Relaxed surfaces of HfV4O12 (Pbcn)

Miller indices refer to the conventional cell with roughly a = 14.6 Å, b = 8.9 Å, c = 10.1 Å. A slab's termination, or an adsorbate's site, needn't be the most stable one. Unless it was free, the lattice is the bulk crystal's, which may come from another functional.

A (101) slab (8 Hf, 96 O and 32 V atoms), relaxed in r2SCAN with the first 72 atoms held:
136
Lattice="8.7111 0 0 0 17.8402 0 0 0 32.5284" pbc="T T F"
O 3.948 10.087 12.017
O 1.308 6.174 12.153
O 7.403 9.703 12.227
O 4.763 5.789 12.363
O 7.237 0.635 12.722
O 4.341 0.634 12.805
O 7.436 5.592 13.054
V 4.633 14.998 13.197
V 1.412 14.87 13.331
V 5.767 6.087 13.542
V 0.277 6.262 13.48
O 5.303 13.402 13.473
O 0.948 13.162 13.628
O 5.664 16.174 13.817
O 0.015 7.843 13.916
O 5.829 7.767 13.883
O 3.08 15.114 13.982
O 0.408 15.826 14.083
Hf 5.941 0.341 14.227
Hf 7.125 9.261 14.227
O 0.408 2.696 14.371
O 3.08 3.408 14.472
O 0.015 10.68 14.537
O 5.664 2.348 14.637
O 5.829 10.756 14.571
O 0.948 5.36 14.825
V 5.767 12.436 14.912
O 5.303 5.121 14.981
V 0.277 12.261 14.974
V 1.412 3.653 15.123
V 4.633 3.525 15.257
O 7.436 12.931 15.4
O 4.341 0.048 15.649
O 7.237 0.047 15.732
O 4.763 12.733 16.091
O 7.403 8.82 16.227
O 1.308 12.349 16.301
O 3.948 8.435 16.437
O 1.474 3.281 16.796
O 4.37 3.28 16.879
O 1.275 8.238 17.129
V 4.078 17.644 17.271
V 7.299 17.516 17.405
O 3.408 16.048 17.547
V 2.944 8.733 17.617
V 8.434 8.908 17.554
O 7.763 15.808 17.703
O 3.047 0.98 17.891
O 2.882 10.413 17.958
O 8.696 10.489 17.991
O 5.631 17.76 18.056
O 8.303 0.632 18.157
Hf 2.77 2.987 18.301
Hf 1.586 11.907 18.301
O 8.303 5.342 18.446
O 5.631 6.054 18.547
O 8.696 13.326 18.612
O 2.882 13.402 18.645
O 3.047 4.994 18.712
O 7.763 8.006 18.9
V 8.434 14.907 19.049
V 2.944 15.082 18.986
O 3.408 7.767 19.056
V 7.299 6.299 19.197
V 4.078 6.171 19.332
O 1.275 15.577 19.474
O 4.37 2.694 19.723
O 1.474 2.693 19.806
O 3.948 15.379 20.166
O 1.308 11.466 20.302
O 7.403 14.995 20.375
O 4.763 11.081 20.512
O 4.324 12.394 7.334
O 7.572 3.506 8.163
O 4.097 3.355 8.375
O 1.451 3.091 8.931
V 4.117 12.657 8.87
O 3.197 14.21 9.098
V 8.557 3.758 9.361
O 8.422 13.672 9.375
V 3.036 3.618 9.504
O 0.117 5.459 9.57
O 3.32 11.201 9.583
O 5.641 12.878 9.625
O 7.885 10.858 9.734
O 2.897 5.317 9.811
V 7.419 12.653 10.107
O 2.807 8.317 10.23
O 8.388 0.189 10.311
Hf 1.534 6.742 10.269
O 0.037 8.209 10.289
Hf 2.838 15.614 10.34
O 3.251 17.572 10.328
O 5.714 1.005 10.462
O 7.957 2.838 10.821
V 2.945 9.973 10.798
O 3.434 2.524 10.945
V 8.462 9.77 10.906
V 7.426 1.177 11.084
V 4.149 0.971 11.164
O 1.308 10.334 11.458
O 4.373 15.224 11.53
O 1.437 15.238 11.635
O 7.563 12.867 11.7
O 1.148 8.302 20.828
O 7.274 5.931 20.893
O 4.338 5.944 20.998
O 7.403 10.834 21.071
V 1.285 2.152 21.444
V 4.562 2.357 21.365
O 5.277 0.804 21.583
V 0.249 11.398 21.622
O 0.754 0.49 21.708
V 5.766 11.195 21.73
O 2.997 2.323 22.067
O 0.323 3.14 22.218
O 5.46 3.597 22.2
Hf 5.874 5.554 22.188
O 8.674 12.959 22.239
O 5.904 12.851 22.299
Hf 7.177 14.426 22.259
V 1.292 8.516 22.421
O 5.814 15.851 22.718
O 0.826 10.31 22.794
O 3.07 8.29 22.904
O 5.391 9.968 22.945
O 8.594 15.71 22.958
V 5.675 17.55 23.024
O 0.289 7.497 23.154
V 0.154 17.41 23.167
O 5.514 6.958 23.431
O 7.26 0.237 23.598
V 4.594 8.512 23.658
O 4.614 17.814 24.153
O 1.139 17.662 24.365
O 4.387 8.774 25.194
